Relaxed structures from a DFT study of the reaction N-H* + N-SiH2Cl* → (N)2SiH2* + HCl (later ligand exchange; following N-H* + SiH2Cl2 → N-SiH2Cl* + HCl; the grafted Si is bonded to one NH of the surface) on β-Si3N4(0001) with 6.0 NH2 and 6.0 NH per nm²

They can include metastable forms and reference structures, such as a clean host or a free molecule. Learned potentials proposed many of the starting structures, and made any amorphous part.

A slab (ClH46N69Si46), relaxed in r2SCAN+rVV10 with the first 60 atoms held:
162
Lattice="13.1581 0 0 -6.5791 11.3953 0 0 0 22.5" pbc="T T F"
H 10.907 0.976 6
H 6.859 1.361 6
H 1.971 1.461 6
H 4.328 4.775 6
H 0.28 5.159 6
H 8.55 5.26 6
H -2.251 8.573 6
H 6.859 8.958 6
H 1.971 9.058 6
H 4.546 1.866 6.36
H -0.657 2.727 6.36
H 9.269 3.005 6.359
H -2.033 5.664 6.36
H 5.922 6.525 6.36
H 2.689 6.803 6.359
H 4.546 9.463 6.36
H -0.657 10.323 6.36
H -3.89 10.602 6.359
N 8.772 0 7.197
Si 10.487 0.212 7.197
Si 7.731 1.379 7.197
Si 1.52 2.207 7.197
N -0.203 2.392 7.197
N 4.609 2.426 7.197
N 8.752 2.779 7.197
N 2.193 3.798 7.197
Si 3.908 4.011 7.197
Si 1.152 5.177 7.197
Si 8.099 6.006 7.197
N -1.97 6.225 7.197
N 6.376 6.191 7.197
N 2.173 6.577 7.197
N -4.386 7.597 7.197
Si -2.672 7.809 7.197
Si 7.731 8.975 7.197
Si 1.52 9.804 7.197
N -0.203 9.989 7.197
N 4.609 10.023 7.197
N -4.406 10.375 7.197
N 4.386 0 8.649
N 10.985 1.02 8.649
N 1.97 1.372 8.649
N 6.783 1.406 8.649
Si 5.059 1.591 8.649
Si -1.152 2.42 8.649
Si 9.251 3.586 8.649
N -2.193 3.799 8.649
N 4.406 4.818 8.649
N 0.203 5.205 8.649
N 8.549 5.171 8.649
Si -1.52 5.389 8.649
Si 5.427 6.218 8.649
Si 2.672 7.384 8.649
N 4.386 7.597 8.649
N -2.173 8.617 8.649
N 1.97 8.969 8.649
N 6.782 9.003 8.649
Si 5.059 9.188 8.649
Si -1.152 10.017 8.649
Si -3.908 11.183 8.649
Si 10.492 0.201 10.103
Si 7.738 1.391 10.103
Si 1.505 2.208 10.102
N -0.22 2.392 10.095
N 4.618 2.414 10.094
N 8.761 2.791 10.094
N 2.193 3.799 10.131
Si 3.914 3.999 10.101
Si 1.159 5.189 10.102
Si 8.086 6.006 10.102
N -1.961 6.212 10.094
N 6.361 6.19 10.094
N 2.182 6.591 10.095
N -4.385 7.597 10.13
Si -2.665 7.797 10.102
Si 7.739 8.987 10.102
Si 1.504 9.803 10.102
N -0.219 9.988 10.093
N 4.616 10.009 10.096
N -4.4 10.39 10.094
N 2.192 11.393 10.135
N 4.382 0.003 11.642
N 10.987 1.002 11.558
N 1.951 1.378 11.556
N 6.796 1.421 11.558
Si 5.076 1.587 11.555
Si -1.164 2.408 11.556
Si 9.247 3.601 11.556
N -2.192 3.799 11.647
N 4.411 4.801 11.556
N 0.217 5.226 11.558
N 8.532 5.174 11.555
Si -1.505 5.387 11.557
Si 5.42 6.205 11.556
Si 2.673 7.399 11.553
N 4.39 7.597 11.65
N -2.168 8.6 11.555
N 1.945 8.968 11.562
N 6.797 9.016 11.556
Si 5.079 9.185 11.556
Si -1.169 10.009 11.551
Si -3.915 11.2 11.555
N -0.156 2.426 12.935
N 4.564 2.45 12.938
N 8.756 2.724 12.937
N 6.424 6.217 12.938
N -2.017 6.253 12.937
N 2.198 6.513 12.945
N -0.164 10.037 12.928
N 4.56 10.054 12.934
N -4.407 10.325 12.937
Si 10.477 0.234 13.028
Si 7.72 1.369 13.026
Si 1.537 2.208 13.02
Si 3.9 4.02 13.017
Si 1.145 5.157 13.02
Si 8.12 6.007 13.02
Si -2.681 7.826 13.02
Si 7.725 8.961 13.022
Si 1.525 9.821 13.013
N 8.771 0 13.198
N 2.196 3.798 13.182
N -4.385 7.598 13.181
H 4.153 1.817 13.623
H 9.509 2.681 13.624
H -0.5 3.094 13.623
H -2.432 5.621 13.621
H 2.997 6.386 13.571
H 6.087 6.9 13.616
H -3.654 10.288 13.624
H -0.508 10.709 13.614
H 4.256 9.425 13.67
H 1.868 7.904 14.238
N 10.919 1.142 14.426
N 6.719 1.302 14.428
N 2.097 1.379 14.428
N 4.333 4.937 14.418
N 0.146 5.101 14.426
N 8.682 5.177 14.426
N -2.236 8.729 14.424
N 1.948 8.908 14.426
N 6.729 8.884 14.428
H 11.902 1.342 14.542
H 1.778 0.432 14.57
H 6.06 2.052 14.576
H 8.374 4.226 14.568
H 5.311 5.15 14.555
H -0.523 5.847 14.554
H -1.256 8.928 14.56
H 6.087 9.637 14.624
H 10.525 0.784 15.286
H 7.198 1.047 15.28
H 2.04 1.918 15.281
H 3.895 4.633 15.276
H 0.637 4.895 15.285
H 8.64 5.713 15.281
H -2.674 8.421 15.281
H 7.197 8.582 15.27
Si 2.092 9.372 16.039
H 1.438 10.669 16.314
Cl 4.066 9.663 16.656
H 1.581 8.312 16.936

A slab (ClH46N69Si46), relaxed in r2SCAN+rVV10 with the first 60 atoms held:
162
Lattice="13.1581 0 0 -6.5791 11.3953 0 0 0 22.5" pbc="T T F"
H 10.907 0.976 6
H 6.859 1.361 6
H 1.971 1.461 6
H 4.328 4.775 6
H 0.28 5.159 6
H 8.55 5.26 6
H -2.251 8.573 6
H 6.859 8.958 6
H 1.971 9.058 6
H 4.546 1.866 6.36
H -0.657 2.727 6.36
H 9.269 3.005 6.359
H -2.033 5.664 6.36
H 5.922 6.525 6.36
H 2.689 6.803 6.359
H 4.546 9.463 6.36
H -0.657 10.323 6.36
H -3.89 10.602 6.359
N 8.772 0 7.197
Si 10.487 0.212 7.197
Si 7.731 1.379 7.197
Si 1.52 2.207 7.197
N -0.203 2.392 7.197
N 4.609 2.426 7.197
N 8.752 2.779 7.197
N 2.193 3.798 7.197
Si 3.908 4.011 7.197
Si 1.152 5.177 7.197
Si 8.099 6.006 7.197
N -1.97 6.225 7.197
N 6.376 6.191 7.197
N 2.173 6.577 7.197
N -4.386 7.597 7.197
Si -2.672 7.809 7.197
Si 7.731 8.975 7.197
Si 1.52 9.804 7.197
N -0.203 9.989 7.197
N 4.609 10.023 7.197
N -4.406 10.375 7.197
N 4.386 0 8.649
N 10.985 1.02 8.649
N 1.97 1.372 8.649
N 6.783 1.406 8.649
Si 5.059 1.591 8.649
Si -1.152 2.42 8.649
Si 9.251 3.586 8.649
N -2.193 3.799 8.649
N 4.406 4.818 8.649
N 0.203 5.205 8.649
N 8.549 5.171 8.649
Si -1.52 5.389 8.649
Si 5.427 6.218 8.649
Si 2.672 7.384 8.649
N 4.386 7.597 8.649
N -2.173 8.617 8.649
N 1.97 8.969 8.649
N 6.782 9.003 8.649
Si 5.059 9.188 8.649
Si -1.152 10.017 8.649
Si -3.908 11.183 8.649
Si 10.492 0.201 10.103
Si 7.738 1.391 10.104
Si 1.505 2.207 10.102
N -0.22 2.391 10.095
N 4.619 2.413 10.095
N 8.761 2.792 10.094
N 2.193 3.799 10.131
Si 3.914 3.998 10.101
Si 1.158 5.188 10.102
Si 8.086 6.007 10.102
N -1.962 6.212 10.094
N 6.361 6.191 10.094
N 2.182 6.59 10.094
N -4.386 7.597 10.131
Si -2.665 7.797 10.103
Si 7.739 8.987 10.102
Si 1.504 9.804 10.101
N -0.219 9.988 10.095
N 4.616 10.01 10.095
N -4.399 10.389 10.094
N 2.192 11.394 10.135
N 4.385 0.001 11.646
N 10.988 1.002 11.557
N 1.951 1.376 11.556
N 6.797 1.42 11.558
Si 5.078 1.586 11.556
Si -1.164 2.409 11.557
Si 9.246 3.602 11.556
N -2.193 3.799 11.648
N 4.41 4.803 11.555
N 0.216 5.224 11.557
N 8.531 5.175 11.556
Si -1.506 5.387 11.557
Si 5.419 6.206 11.555
Si 2.672 7.398 11.552
N -2.169 8.6 11.557
N 1.949 8.969 11.558
N 6.795 9.017 11.556
Si 5.077 9.186 11.554
Si -1.167 10.006 11.555
Si -3.913 11.199 11.556
N 4.389 7.598 11.65
N -0.155 2.424 12.935
N 4.562 2.452 12.936
N 8.753 2.725 12.936
N 6.423 6.219 12.937
N -2.018 6.253 12.938
N 2.194 6.512 12.941
N -0.161 10.025 12.934
N 4.559 10.055 12.934
N -4.405 10.323 12.938
Si 10.475 0.235 13.026
Si 7.717 1.369 13.031
Si 1.538 2.208 13.021
Si 3.899 4.021 13.016
Si 1.143 5.156 13.019
Si 8.119 6.007 13.021
Si -2.68 7.827 13.025
Si 7.725 8.96 13.019
Si 1.529 9.82 13.009
N 8.769 0.001 13.2
N 2.194 3.798 13.182
N -4.387 7.597 13.183
H 4.155 1.819 13.623
H 9.502 2.692 13.626
H -0.498 3.096 13.621
H -2.43 5.62 13.623
H 2.988 6.395 13.576
H 6.082 6.894 13.62
H 4.209 9.416 13.642
H -3.647 10.274 13.618
H -0.509 10.689 13.625
H 1.836 7.906 14.231
N 10.921 1.14 14.423
N 6.719 1.305 14.426
N 2.1 1.378 14.426
N 4.335 4.935 14.419
N 0.146 5.102 14.426
N 8.678 5.175 14.427
N -2.249 8.731 14.428
N 1.995 8.903 14.408
N 6.721 8.898 14.429
H 1.799 0.424 14.56
H 11.898 1.351 14.56
H 6.046 2.037 14.591
H 8.361 4.228 14.573
H 5.315 5.138 14.554
H -0.524 5.847 14.555
H -1.278 8.949 14.596
H 6.099 9.679 14.582
H 10.474 0.849 15.281
H 7.121 0.947 15.279
H 2.045 1.909 15.284
H 3.901 4.621 15.276
H 0.638 4.897 15.284
H 8.64 5.714 15.281
H -2.707 8.443 15.281
H 7.221 8.665 15.276
Si 2.11 9.349 16.029
H 3.036 10.483 16.237
H 2.512 8.182 16.844
Cl 0.309 10.012 16.852

A slab (ClH46N69Si46), relaxed in r2SCAN+rVV10 with the first 60 atoms held:
162
Lattice="13.1581 0 0 -6.5791 11.3953 0 0 0 22.5" pbc="T T F"
H 10.907 0.976 6
H 6.859 1.361 6
H 1.971 1.461 6
H 4.328 4.775 6
H 0.28 5.159 6
H 8.55 5.26 6
H -2.251 8.573 6
H 6.859 8.958 6
H 1.971 9.058 6
H 4.546 1.866 6.36
H -0.657 2.727 6.36
H 9.269 3.005 6.359
H -2.033 5.664 6.36
H 5.922 6.525 6.36
H 2.689 6.803 6.359
H 4.546 9.463 6.36
H -0.657 10.323 6.36
H -3.89 10.602 6.359
N 8.772 0 7.197
Si 10.487 0.212 7.197
Si 7.731 1.379 7.197
Si 1.52 2.207 7.197
N -0.203 2.392 7.197
N 4.609 2.426 7.197
N 8.752 2.779 7.197
N 2.193 3.798 7.197
Si 3.908 4.011 7.197
Si 1.152 5.177 7.197
Si 8.099 6.006 7.197
N -1.97 6.225 7.197
N 6.376 6.191 7.197
N 2.173 6.577 7.197
N -4.386 7.597 7.197
Si -2.672 7.809 7.197
Si 7.731 8.975 7.197
Si 1.52 9.804 7.197
N -0.203 9.989 7.197
N 4.609 10.023 7.197
N -4.406 10.375 7.197
N 4.386 0 8.649
N 10.985 1.02 8.649
N 1.97 1.372 8.649
N 6.783 1.406 8.649
Si 5.059 1.591 8.649
Si -1.152 2.42 8.649
Si 9.251 3.586 8.649
N -2.193 3.799 8.649
N 4.406 4.818 8.649
N 0.203 5.205 8.649
N 8.549 5.171 8.649
Si -1.52 5.389 8.649
Si 5.427 6.218 8.649
Si 2.672 7.384 8.649
N 4.386 7.597 8.649
N -2.173 8.617 8.649
N 1.97 8.969 8.649
N 6.782 9.003 8.649
Si 5.059 9.188 8.649
Si -1.152 10.017 8.649
Si -3.908 11.183 8.649
Si 10.492 0.201 10.103
Si 7.738 1.391 10.104
Si 1.505 2.207 10.102
N -0.22 2.391 10.095
N 4.619 2.413 10.095
N 8.761 2.792 10.094
N 2.193 3.798 10.131
Si 3.914 3.998 10.101
Si 1.158 5.188 10.102
Si 8.086 6.007 10.102
N -1.962 6.212 10.094
N 6.361 6.191 10.094
N 2.182 6.59 10.094
N -4.386 7.597 10.131
Si -2.665 7.797 10.103
Si 7.739 8.987 10.102
Si 1.504 9.804 10.101
N -0.219 9.988 10.095
N 4.616 10.01 10.095
N -4.399 10.389 10.094
N 2.192 11.394 10.135
N 4.385 0.001 11.646
N 10.988 1.002 11.557
N 1.951 1.377 11.556
N 6.798 1.42 11.558
Si 5.078 1.586 11.556
Si -1.164 2.409 11.557
Si 9.246 3.601 11.556
N -2.193 3.799 11.648
N 4.41 4.803 11.555
N 0.216 5.223 11.557
N 8.532 5.175 11.556
Si -1.506 5.387 11.557
Si 5.419 6.206 11.556
Si 2.672 7.398 11.552
N -2.169 8.6 11.557
N 1.949 8.97 11.558
N 6.795 9.017 11.556
Si 5.077 9.186 11.555
Si -1.167 10.006 11.555
Si -3.913 11.2 11.556
N 4.388 7.598 11.651
N -0.155 2.423 12.935
N 4.563 2.453 12.935
N 8.752 2.725 12.936
N 6.424 6.219 12.937
N -2.017 6.253 12.938
N 2.193 6.511 12.94
N -0.16 10.024 12.934
N 4.56 10.056 12.935
N -4.405 10.323 12.938
Si 10.475 0.236 13.027
Si 7.717 1.369 13.032
Si 1.538 2.207 13.021
Si 3.899 4.021 13.016
Si 1.143 5.154 13.019
Si 8.119 6.007 13.021
Si -2.68 7.827 13.024
Si 7.725 8.96 13.019
Si 1.529 9.819 13.009
N 8.77 0 13.202
N 2.194 3.797 13.182
N -4.386 7.597 13.183
H 4.161 1.82 13.625
H 9.501 2.692 13.626
H -0.498 3.093 13.622
H -2.428 5.62 13.623
H 2.986 6.395 13.576
H 6.083 6.893 13.621
H 4.204 9.418 13.64
H -3.647 10.277 13.618
H -0.509 10.688 13.625
H 1.832 7.901 14.226
N 10.918 1.144 14.422
N 6.718 1.306 14.426
N 2.099 1.378 14.428
N 4.334 4.935 14.419
N 0.146 5.101 14.427
N 8.679 5.176 14.427
N -2.25 8.73 14.429
N 1.997 8.898 14.404
N 6.724 8.896 14.43
H 1.796 0.425 14.565
H 11.895 1.354 14.563
H 6.051 2.042 14.595
H 8.362 4.229 14.575
H 5.314 5.136 14.558
H -0.523 5.846 14.557
H -1.278 8.944 14.601
H 6.098 9.673 14.588
H 7.116 0.938 15.278
H 10.467 0.857 15.279
H 2.047 1.911 15.284
H 3.897 4.622 15.275
H 0.639 4.894 15.284
H 8.645 5.716 15.28
H -2.715 8.447 15.28
H 7.223 8.657 15.276
Si 2.167 9.334 16.022
H 3.157 10.416 16.216
H 2.521 8.143 16.825
Cl 0.422 10.091 16.879

A slab (ClH46N69Si46), relaxed in r2SCAN+rVV10 with the first 60 atoms held:
162
Lattice="13.1581 0 0 -6.5791 11.3953 0 0 0 22.5" pbc="T T F"
H 10.907 0.976 6
H 6.859 1.361 6
H 1.971 1.461 6
H 4.328 4.775 6
H 0.28 5.159 6
H 8.55 5.26 6
H -2.251 8.573 6
H 6.859 8.958 6
H 1.971 9.058 6
H 4.546 1.866 6.36
H -0.657 2.727 6.36
H 9.268 3.005 6.359
H -2.033 5.664 6.36
H 5.922 6.525 6.36
H 2.69 6.803 6.359
H 4.546 9.463 6.36
H -0.657 10.323 6.36
H -3.89 10.602 6.359
N 8.772 0 7.197
Si 10.487 0.212 7.197
Si 7.731 1.378 7.197
Si 1.52 2.207 7.197
N -0.203 2.392 7.197
N 4.609 2.426 7.197
N 8.752 2.779 7.197
N 2.193 3.798 7.197
Si 3.908 4.011 7.197
Si 1.152 5.177 7.197
Si 8.099 6.006 7.197
N -1.97 6.225 7.197
N 6.376 6.19 7.197
N 2.173 6.577 7.197
N -4.386 7.597 7.197
Si -2.672 7.809 7.197
Si 7.731 8.975 7.197
Si 1.52 9.804 7.197
N -0.203 9.989 7.197
N 4.609 10.023 7.197
N -4.406 10.375 7.197
N 4.386 0 8.649
N 10.985 1.02 8.649
N 1.97 1.372 8.649
N 6.782 1.406 8.649
Si 5.059 1.591 8.649
Si -1.152 2.42 8.649
Si 9.251 3.586 8.649
N -2.193 3.798 8.649
N 4.406 4.818 8.649
N 0.203 5.205 8.649
N 8.549 5.171 8.649
Si -1.52 5.39 8.649
Si 5.427 6.218 8.649
Si 2.672 7.384 8.649
N 4.386 7.597 8.649
N -2.173 8.617 8.649
N 1.97 8.969 8.649
N 6.782 9.003 8.649
Si 5.059 9.188 8.649
Si -1.152 10.017 8.649
Si -3.908 11.183 8.649
Si 10.492 0.201 10.103
Si 7.737 1.391 10.104
Si 1.505 2.207 10.102
N -0.22 2.392 10.095
N 4.618 2.413 10.095
N 8.761 2.792 10.094
N 2.192 3.799 10.132
Si 3.914 3.998 10.102
Si 1.158 5.188 10.102
Si 8.086 6.007 10.102
N -1.962 6.212 10.095
N 6.361 6.19 10.094
N 2.182 6.59 10.094
N -4.386 7.597 10.13
Si -2.665 7.798 10.103
Si 7.739 8.987 10.102
Si 1.504 9.804 10.101
N -0.22 9.988 10.095
N 4.616 10.01 10.095
N -4.399 10.39 10.095
N 2.192 11.394 10.134
N 4.384 0.001 11.646
N 10.987 1.002 11.558
N 1.951 1.377 11.556
N 6.797 1.42 11.559
Si 5.078 1.586 11.557
Si -1.164 2.409 11.557
Si 9.246 3.602 11.557
N -2.193 3.799 11.649
N 4.41 4.803 11.555
N 0.216 5.223 11.557
N 8.532 5.176 11.556
Si -1.506 5.387 11.558
Si 5.419 6.206 11.556
Si 2.672 7.398 11.552
N -2.169 8.6 11.557
N 1.949 8.97 11.558
N 6.795 9.017 11.556
Si 5.077 9.186 11.555
Si -1.167 10.006 11.555
Si -3.913 11.2 11.556
N 4.389 7.598 11.651
N -0.155 2.424 12.936
N 4.563 2.453 12.936
N 8.752 2.725 12.936
N 6.424 6.218 12.938
N -2.016 6.254 12.938
N 2.194 6.512 12.941
N -0.161 10.023 12.935
N 4.559 10.056 12.934
N -4.406 10.324 12.938
Si 10.475 0.235 13.026
Si 7.717 1.369 13.032
Si 1.538 2.208 13.021
Si 3.899 4.021 13.017
Si 1.143 5.156 13.019
Si 8.119 6.007 13.021
Si -2.68 7.828 13.025
Si 7.724 8.96 13.019
Si 1.529 9.82 13.009
N 8.769 0.001 13.2
N 2.194 3.798 13.182
N -4.387 7.598 13.183
H 4.158 1.82 13.625
H 9.5 2.694 13.627
H -0.499 3.094 13.622
H -2.427 5.621 13.624
H 2.987 6.396 13.576
H 6.081 6.891 13.622
H 4.212 9.417 13.643
H -3.648 10.277 13.619
H -0.51 10.685 13.627
H 1.834 7.906 14.233
N 10.92 1.141 14.424
N 6.719 1.304 14.427
N 2.1 1.379 14.427
N 4.333 4.935 14.42
N 0.146 5.101 14.427
N 8.678 5.176 14.428
N -2.25 8.731 14.43
N 1.995 8.903 14.409
N 6.722 8.898 14.43
H 1.797 0.426 14.565
H 11.897 1.35 14.562
H 6.049 2.038 14.596
H 8.36 4.23 14.578
H 5.313 5.135 14.56
H -0.52 5.848 14.561
H -1.28 8.944 14.604
H 6.102 9.68 14.588
H 10.471 0.85 15.28
H 7.123 0.943 15.279
H 2.049 1.912 15.284
H 3.894 4.624 15.275
H 0.639 4.89 15.284
H 8.647 5.717 15.28
H -2.716 8.447 15.28
H 7.22 8.657 15.275
Si 2.117 9.351 16.029
H 3.043 10.486 16.231
H 2.523 8.186 16.843
Cl 0.318 10.013 16.859

A slab (H45N69Si46), relaxed in r2SCAN+rVV10 with the first 60 atoms held:
160
Lattice="13.1581 0 0 -6.5791 11.3953 0 0 0 25" pbc="T T F"
H 10.907 0.976 6
H 6.859 1.361 6
H 1.971 1.461 6
H 4.328 4.775 6
H 0.28 5.159 6
H 8.55 5.26 6
H -2.251 8.573 6
H 6.859 8.958 6
H 1.971 9.058 6
H 4.546 1.866 6.36
H -0.657 2.727 6.36
H 9.268 3.005 6.359
H -2.033 5.664 6.36
H 5.922 6.525 6.36
H 2.69 6.803 6.359
H 4.546 9.463 6.36
H -0.657 10.323 6.36
H -3.89 10.602 6.359
N 8.772 0 7.197
Si 10.487 0.212 7.197
Si 7.731 1.378 7.197
Si 1.52 2.207 7.197
N -0.203 2.392 7.197
N 4.609 2.426 7.197
N 8.752 2.779 7.197
N 2.193 3.798 7.197
Si 3.908 4.011 7.197
Si 1.152 5.177 7.197
Si 8.099 6.006 7.197
N -1.97 6.225 7.197
N 6.376 6.19 7.197
N 2.173 6.577 7.197
N -4.386 7.597 7.197
Si -2.672 7.809 7.197
Si 7.731 8.975 7.197
Si 1.52 9.804 7.197
N -0.203 9.989 7.197
N 4.609 10.023 7.197
N -4.406 10.375 7.197
N 4.386 0 8.649
N 10.985 1.02 8.649
N 1.97 1.372 8.649
N 6.782 1.406 8.649
Si 5.059 1.591 8.649
Si -1.152 2.42 8.649
Si 9.251 3.586 8.649
N -2.193 3.798 8.649
N 4.406 4.818 8.649
N 0.203 5.205 8.649
N 8.549 5.171 8.649
Si -1.52 5.39 8.649
Si 5.427 6.218 8.649
Si 2.672 7.384 8.649
N 4.386 7.597 8.649
N -2.173 8.617 8.649
N 1.97 8.969 8.649
N 6.782 9.003 8.649
Si 5.059 9.188 8.649
Si -1.152 10.017 8.649
Si -3.908 11.183 8.649
N 8.777 0.003 10.115
Si 10.497 0.195 10.099
Si 7.743 1.391 10.097
Si 1.509 2.207 10.101
N -0.215 2.392 10.092
N 4.618 2.411 10.095
N 8.763 2.794 10.095
N 2.196 3.797 10.13
Si 3.916 3.997 10.102
Si 1.159 5.184 10.099
Si 8.085 6.01 10.102
N -1.967 6.211 10.095
N 6.36 6.194 10.096
N 2.18 6.584 10.088
N 8.767 7.604 10.139
Si -2.667 7.8 10.105
Si 7.729 8.994 10.113
Si 1.508 9.809 10.09
N -0.217 9.989 10.094
N 4.617 10.002 10.116
N -4.397 10.389 10.095
N 6.802 1.422 11.549
Si 2.657 7.397 11.544
N 1.955 8.974 11.527
Si -3.889 11.202 11.546
N 11.016 0.985 11.552
N 1.965 1.374 11.551
Si 5.087 1.585 11.553
Si -1.155 2.406 11.555
Si 9.245 3.605 11.557
N 10.966 3.792 11.647
N 4.416 4.795 11.558
N 0.214 5.209 11.551
N 8.53 5.179 11.557
Si -1.505 5.38 11.554
Si 5.413 6.205 11.556
N 4.379 7.591 11.647
N -2.159 8.595 11.56
N 6.788 9.039 11.585
Si 5.06 9.184 11.598
Si -1.145 9.994 11.566
N -2.171 11.39 11.648
N -0.146 2.418 12.933
N 4.577 2.446 12.936
N 8.748 2.74 12.942
N -2.015 6.244 12.938
N 6.423 6.229 12.936
N 2.175 6.505 12.921
N -4.369 10.33 12.927
Si 10.489 0.226 13.011
Si 7.732 1.368 13.009
Si 1.549 2.201 13.017
Si 3.905 4.013 13.02
Si 1.145 5.148 13.012
Si 8.117 6.012 13.021
Si -2.673 7.818 13.024
Si 7.757 8.979 13.026
Si 1.561 9.815 12.998
N -0.138 9.982 12.958
N 4.513 9.99 13.034
N 8.787 0.015 13.115
N 2.2 3.79 13.18
N -4.381 7.597 13.18
H 4.178 1.813 13.627
H 9.507 2.684 13.621
H -0.48 3.101 13.613
H -2.427 5.611 13.623
H 2.933 6.454 13.601
H 6.042 6.848 13.648
H -3.614 10.287 13.61
H -0.469 10.67 13.636
N 10.917 1.151 14.404
N 6.745 1.256 14.42
N 2.109 1.372 14.426
N 4.346 4.898 14.433
N 0.146 5.078 14.421
N 8.671 5.183 14.431
N -2.24 8.716 14.434
N 2.216 9.022 14.374
Si 3.952 9.092 14.436
H 11.895 1.375 14.525
H 1.85 8.087 14.508
N 6.839 9.011 14.489
H 1.825 0.413 14.559
H 6.092 2 14.614
H 8.368 4.23 14.567
H 5.326 5.082 14.592
H -0.516 5.828 14.557
H 4.425 7.701 14.562
H -1.263 8.92 14.586
H 6.42 9.892 14.752
H 10.511 0.812 15.265
H 7.225 0.946 15.253
H 2.043 1.903 15.283
H 3.883 4.604 15.281
H 0.645 4.869 15.274
H 8.628 5.716 15.287
H -2.692 8.411 15.284
H 7.312 8.606 15.285
H 4.374 9.848 15.646

A slab (H45N69Si46), relaxed in r2SCAN+rVV10 with the first 60 atoms held:
160
Lattice="13.1581 0 0 -6.5791 11.3953 0 0 0 25" pbc="T T F"
H 10.907 0.976 6
H 6.859 1.361 6
H 1.971 1.461 6
H 4.328 4.775 6
H 0.28 5.159 6
H 8.55 5.26 6
H -2.251 8.573 6
H 6.859 8.958 6
H 1.971 9.058 6
H 4.546 1.866 6.36
H -0.657 2.727 6.36
H 9.268 3.005 6.359
H -2.033 5.664 6.36
H 5.922 6.525 6.36
H 2.69 6.803 6.359
H 4.546 9.463 6.36
H -0.657 10.323 6.36
H -3.89 10.602 6.359
N 8.772 0 7.197
Si 10.487 0.212 7.197
Si 7.731 1.378 7.197
Si 1.52 2.207 7.197
N -0.203 2.392 7.197
N 4.609 2.426 7.197
N 8.752 2.779 7.197
N 2.193 3.798 7.197
Si 3.908 4.011 7.197
Si 1.152 5.177 7.197
Si 8.099 6.006 7.197
N -1.97 6.225 7.197
N 6.376 6.19 7.197
N 2.173 6.577 7.197
N -4.386 7.597 7.197
Si -2.672 7.809 7.197
Si 7.731 8.975 7.197
Si 1.52 9.804 7.197
N -0.203 9.989 7.197
N 4.609 10.023 7.197
N -4.406 10.375 7.197
N 4.386 0 8.649
N 10.985 1.02 8.649
N 1.97 1.372 8.649
N 6.782 1.406 8.649
Si 5.059 1.591 8.649
Si -1.152 2.42 8.649
Si 9.251 3.586 8.649
N -2.193 3.798 8.649
N 4.406 4.818 8.649
N 0.203 5.205 8.649
N 8.549 5.171 8.649
Si -1.52 5.39 8.649
Si 5.427 6.218 8.649
Si 2.672 7.384 8.649
N 4.386 7.597 8.649
N -2.173 8.617 8.649
N 1.97 8.969 8.649
N 6.782 9.003 8.649
Si 5.059 9.188 8.649
Si -1.152 10.017 8.649
Si -3.908 11.183 8.649
N 8.777 0.003 10.115
Si 10.497 0.195 10.099
Si 7.743 1.391 10.097
Si 1.509 2.207 10.101
N -0.215 2.392 10.092
N 4.618 2.411 10.095
N 8.763 2.794 10.095
N 2.196 3.797 10.129
Si 3.916 3.997 10.102
Si 1.159 5.184 10.099
Si 8.085 6.01 10.102
N -1.967 6.211 10.095
N 6.36 6.194 10.096
N 2.18 6.584 10.088
N 8.767 7.604 10.138
Si -2.667 7.8 10.105
Si 7.729 8.994 10.113
Si 1.508 9.809 10.09
N -0.217 9.989 10.094
N 4.616 10.002 10.116
N -4.396 10.389 10.095
N 6.802 1.421 11.549
Si 2.657 7.397 11.544
N 1.955 8.974 11.527
Si -3.889 11.202 11.546
N 11.015 0.986 11.552
N 1.965 1.375 11.551
Si 5.087 1.585 11.553
Si -1.155 2.406 11.555
Si 9.245 3.605 11.557
N 10.966 3.792 11.648
N 4.416 4.795 11.557
N 0.214 5.209 11.551
N 8.531 5.179 11.557
Si -1.505 5.381 11.554
Si 5.413 6.204 11.556
N 4.379 7.591 11.647
N -2.16 8.595 11.56
N 6.788 9.039 11.585
Si 5.06 9.184 11.598
Si -1.145 9.994 11.566
N -2.171 11.39 11.649
N -0.146 2.416 12.934
N 4.578 2.446 12.936
N 8.746 2.741 12.942
N -2.014 6.245 12.938
N 6.423 6.228 12.936
N 2.175 6.505 12.921
N -4.371 10.331 12.927
Si 10.489 0.226 13.011
Si 7.731 1.368 13.009
Si 1.549 2.2 13.017
Si 3.905 4.013 13.019
Si 1.145 5.147 13.012
Si 8.117 6.012 13.02
Si -2.673 7.819 13.024
Si 7.757 8.979 13.026
Si 1.562 9.815 12.998
N -0.137 9.981 12.958
N 4.513 9.99 13.034
N 8.787 0.015 13.115
N 2.2 3.79 13.18
N -4.381 7.597 13.179
H 4.181 1.814 13.629
H 9.505 2.686 13.622
H -0.481 3.098 13.614
H -2.424 5.612 13.623
H 2.933 6.454 13.601
H 6.041 6.844 13.649
H -3.617 10.289 13.611
H -0.47 10.667 13.637
N 10.916 1.152 14.405
N 6.746 1.256 14.421
N 2.11 1.374 14.427
N 4.345 4.898 14.434
N 0.147 5.077 14.421
N 8.671 5.185 14.431
N -2.241 8.716 14.435
N 2.217 9.022 14.374
Si 3.952 9.092 14.436
H 11.894 1.372 14.529
H 1.852 8.085 14.505
N 6.84 9.01 14.49
H 1.824 0.416 14.565
H 6.096 2.001 14.619
H 8.367 4.232 14.573
H 5.324 5.079 14.598
H -0.513 5.829 14.56
H 4.426 7.701 14.562
H -1.265 8.917 14.592
H 6.423 9.891 14.758
H 10.507 0.813 15.264
H 7.227 0.94 15.252
H 2.05 1.908 15.282
H 3.876 4.608 15.28
H 0.646 4.865 15.274
H 8.639 5.721 15.286
H -2.7 8.416 15.283
H 7.306 8.594 15.284
H 4.374 9.848 15.646
